Relaxed structures: MgTiAg4

A uniaxial stress strained MgTiAg4 along [100]. Positive strain is tensile. Indices refer to the conventional cell of the ordered crystal (Cmmm). On the tetragonal axes of the simpler crystal in which Mg and Ti aren't told apart, [100] is of the type <110>. The atoms and the rest of the lattice relaxed, so that the only stress is the imposed one.

MgTiAg4 (Cmmm), -1.5% uniaxial strain along [100], relaxed in r2SCAN:
{"group": "Cmmm", "cell": {"a": 4.734, "b": 8.927, "c": 4.818}, "sites": [["Ag", "4i", 0, 0.3373, 0], ["Ag", "4j", 0, 0.1653, 0.5], ["Mg", "2a", 0, 0, 0], ["Ti", "2c", 0, 0.5, 0.5]]}

MgTiAg4 (Cmmm), -1.5% uniaxial strain along [100], relaxed in PBEsol:
{"group": "Cmmm", "cell": {"a": 4.705, "b": 8.82, "c": 4.788}, "sites": [["Ag", "4i", 0, 0.3373, 0], ["Ag", "4j", 0, 0.1654, 0.5], ["Mg", "2a", 0, 0, 0], ["Ti", "2c", 0, 0.5, 0.5]]}

MgTiAg4 (Cmmm), -1.5% uniaxial strain along [100], relaxed in HSE06:
{"group": "Cmmm", "cell": {"a": 4.747, "b": 8.956, "c": 4.835}, "sites": [["Ag", "4i", 0, 0.3379, 0], ["Ag", "4j", 0, 0.165, 0.5], ["Mg", "2a", 0, 0, 0], ["Ti", "2c", 0, 0.5, 0.5]]}

MgTiAg4 (Cmmm), -1.5% uniaxial strain along [100], relaxed in HSE12:
{"group": "Cmmm", "cell": {"a": 4.74, "b": 8.953, "c": 4.83}, "sites": [["Ag", "4i", 0, 0.3378, 0], ["Ag", "4j", 0, 0.1651, 0.5], ["Mg", "2a", 0, 0, 0], ["Ti", "2c", 0, 0.5, 0.5]]}

MgTiAg4 (Cmmm), -0.75% uniaxial strain along [100], relaxed in r2SCAN:
{"group": "Cmmm", "cell": {"a": 4.77, "b": 8.887, "c": 4.823}, "sites": [["Ag", "4i", 0, 0.3372, 0], ["Ag", "4j", 0, 0.1654, 0.5], ["Mg", "2a", 0, 0, 0], ["Ti", "2c", 0, 0.5, 0.5]]}

MgTiAg4 (Cmmm), -0.75% uniaxial strain along [100], relaxed in PBEsol:
{"group": "Cmmm", "cell": {"a": 4.741, "b": 8.78, "c": 4.792}, "sites": [["Ag", "4i", 0, 0.3371, 0], ["Ag", "4j", 0, 0.1656, 0.5], ["Mg", "2a", 0, 0, 0], ["Ti", "2c", 0, 0.5, 0.5]]}

MgTiAg4 (Cmmm), -0.75% uniaxial strain along [100], relaxed in HSE06:
{"group": "Cmmm", "cell": {"a": 4.783, "b": 8.917, "c": 4.84}, "sites": [["Ag", "4i", 0, 0.3377, 0], ["Ag", "4j", 0, 0.1652, 0.5], ["Mg", "2a", 0, 0, 0], ["Ti", "2c", 0, 0.5, 0.5]]}

MgTiAg4 (Cmmm), -0.75% uniaxial strain along [100], relaxed in HSE12:
{"group": "Cmmm", "cell": {"a": 4.776, "b": 8.915, "c": 4.835}, "sites": [["Ag", "4i", 0, 0.3376, 0], ["Ag", "4j", 0, 0.1652, 0.5], ["Mg", "2a", 0, 0, 0], ["Ti", "2c", 0, 0.5, 0.5]]}

MgTiAg4 (Cmmm), +0.75% uniaxial strain along [100], relaxed in r2SCAN:
{"group": "Cmmm", "cell": {"a": 4.842, "b": 8.813, "c": 4.832}, "sites": [["Ag", "4i", 0, 0.3369, 0], ["Ag", "4j", 0, 0.1658, 0.5], ["Mg", "2a", 0, 0, 0], ["Ti", "2c", 0, 0.5, 0.5]]}

MgTiAg4 (Cmmm), +0.75% uniaxial strain along [100], relaxed in PBEsol:
{"group": "Cmmm", "cell": {"a": 4.812, "b": 8.708, "c": 4.802}, "sites": [["Ag", "4i", 0, 0.3368, 0], ["Ag", "4j", 0, 0.166, 0.5], ["Mg", "2a", 0, 0, 0], ["Ti", "2c", 0, 0.5, 0.5]]}

MgTiAg4 (Cmmm), +0.75% uniaxial strain along [100], relaxed in HSE06:
{"group": "Cmmm", "cell": {"a": 4.855, "b": 8.85, "c": 4.848}, "sites": [["Ag", "4i", 0, 0.3374, 0], ["Ag", "4j", 0, 0.1656, 0.5], ["Mg", "2a", 0, 0, 0], ["Ti", "2c", 0, 0.5, 0.5]]}

MgTiAg4 (Cmmm), +0.75% uniaxial strain along [100], relaxed in HSE12:
{"group": "Cmmm", "cell": {"a": 4.848, "b": 8.851, "c": 4.842}, "sites": [["Ag", "4i", 0, 0.3373, 0], ["Ag", "4j", 0, 0.1656, 0.5], ["Mg", "2a", 0, 0, 0], ["Ti", "2c", 0, 0.5, 0.5]]}

MgTiAg4 (Cmmm), +1.5% uniaxial strain along [100], relaxed in r2SCAN:
{"group": "Cmmm", "cell": {"a": 4.878, "b": 8.78, "c": 4.836}, "sites": [["Ag", "4i", 0, 0.3368, 0], ["Ag", "4j", 0, 0.1659, 0.5], ["Mg", "2a", 0, 0, 0], ["Ti", "2c", 0, 0.5, 0.5]]}

MgTiAg4 (Cmmm), +1.5% uniaxial strain along [100], relaxed in PBEsol:
{"group": "Cmmm", "cell": {"a": 4.848, "b": 8.675, "c": 4.806}, "sites": [["Ag", "4i", 0, 0.3366, 0], ["Ag", "4j", 0, 0.1662, 0.5], ["Mg", "2a", 0, 0, 0], ["Ti", "2c", 0, 0.5, 0.5]]}

MgTiAg4 (Cmmm), +1.5% uniaxial strain along [100], relaxed in HSE06:
{"group": "Cmmm", "cell": {"a": 4.891, "b": 8.82, "c": 4.852}, "sites": [["Ag", "4i", 0, 0.3373, 0], ["Ag", "4j", 0, 0.1657, 0.5], ["Mg", "2a", 0, 0, 0], ["Ti", "2c", 0, 0.5, 0.5]]}

MgTiAg4 (Cmmm), +1.5% uniaxial strain along [100], relaxed in HSE12:
{"group": "Cmmm", "cell": {"a": 4.884, "b": 8.823, "c": 4.845}, "sites": [["Ag", "4i", 0, 0.3372, 0], ["Ag", "4j", 0, 0.1658, 0.5], ["Mg", "2a", 0, 0, 0], ["Ti", "2c", 0, 0.5, 0.5]]}

MgTiAg4 (Cmmm), +1.5% uniaxial strain along [100], other dimensions held, relaxed in r2SCAN:
{"group": "Cmmm", "cell": {"a": 4.878, "b": 8.849, "c": 4.827}, "sites": [["Ag", "4i", 0, 0.337, 0], ["Ag", "4j", 0, 0.1658, 0.5], ["Mg", "2a", 0, 0, 0], ["Ti", "2c", 0, 0.5, 0.5]]}

MgTiAg4 (Cmmm), +1.5% uniaxial strain along [100], other dimensions held, relaxed in PBEsol:
{"group": "Cmmm", "cell": {"a": 4.848, "b": 8.743, "c": 4.797}, "sites": [["Ag", "4i", 0, 0.3369, 0], ["Ag", "4j", 0, 0.1661, 0.5], ["Mg", "2a", 0, 0, 0], ["Ti", "2c", 0, 0.5, 0.5]]}

MgTiAg4 (Cmmm), +1.5% uniaxial strain along [100], other dimensions held, relaxed in HSE06:
{"group": "Cmmm", "cell": {"a": 4.891, "b": 8.882, "c": 4.844}, "sites": [["Ag", "4i", 0, 0.3375, 0], ["Ag", "4j", 0, 0.1656, 0.5], ["Mg", "2a", 0, 0, 0], ["Ti", "2c", 0, 0.5, 0.5]]}

MgTiAg4 (Cmmm), +1.5% uniaxial strain along [100], other dimensions held, relaxed in HSE12:
{"group": "Cmmm", "cell": {"a": 4.884, "b": 8.882, "c": 4.838}, "sites": [["Ag", "4i", 0, 0.3374, 0], ["Ag", "4j", 0, 0.1657, 0.5], ["Mg", "2a", 0, 0, 0], ["Ti", "2c", 0, 0.5, 0.5]]}
